Relaxed surfaces of Y2FeCo2 (Cmce)

Miller indices refer to the conventional cell with roughly a = 5.3 Å, b = 9.6 Å, c = 7.2 Å. A slab's termination, or an adsorbate's site, needn't be the most stable one. Unless it was free, the lattice is the bulk crystal's, which may come from another functional.

A (021) slab (24 Co, 12 Fe and 24 Y atoms), relaxed in r2SCAN:
60
Lattice="5.36 0 0 0 17.1158 0 0 0 27.1396" pbc="T T F"
Fe 2.68 14.707 7.849
Y 2.68 0.6 7.9
Y 0 9.225 8.065
Y 0 13.086 8.458
Y 2.68 4.73 8.573
Co 1.199 15.68 9.238
Co 4.161 15.68 9.238
Co 1.195 7.023 9.417
Co 4.165 7.023 9.417
Fe 0 0.586 9.653
Fe 2.68 8.824 9.722
Co 1.488 10.892 9.725
Co 3.872 10.892 9.725
Co 1.507 2.403 9.808
Co 3.853 2.403 9.808
Y 2.68 13.45 10.607
Y 0 4.737 10.709
Y 2.68 0.132 11.196
Fe 0 11.891 11.266
Y 0 8.71 11.363
Fe 2.68 3.459 11.672
Y 2.68 6.581 11.862
Y 0 15.188 11.884
Y 2.68 10.556 12.409
Y 0 1.829 12.489
Co 1.151 12.845 13.194
Co 4.209 12.845 13.194
Co 1.172 4.371 13.301
Co 4.188 4.371 13.301
Fe 2.68 14.644 13.497
Fe 0 6.46 13.643
Co 1.508 16.733 13.837
Co 3.852 16.733 13.837
Co 1.53 8.259 13.946
Co 3.83 8.259 13.946
Y 2.68 2.159 14.65
Y 0 10.549 14.73
Y 2.68 5.917 15.255
Y 0 14.524 15.277
Fe 0 0.529 15.467
Y 2.68 12.395 15.777
Y 0 3.857 15.944
Fe 2.68 9.214 15.873
Y 2.68 16.367 16.43
Y 0 7.654 16.532
Co 1.173 1.585 17.33
Co 4.187 1.585 17.33
Co 1.192 10.212 17.415
Co 4.168 10.212 17.415
Fe 0 12.28 17.418
Fe 2.68 3.403 17.486
Co 1.485 14.082 17.723
Co 3.875 14.082 17.723
Co 1.482 5.426 17.901
Co 3.878 5.426 17.901
Y 0 16.375 18.566
Y 2.68 8.018 18.682
Y 2.68 11.879 19.074
Y 0 3.388 19.239
Fe 0 6.397 19.291
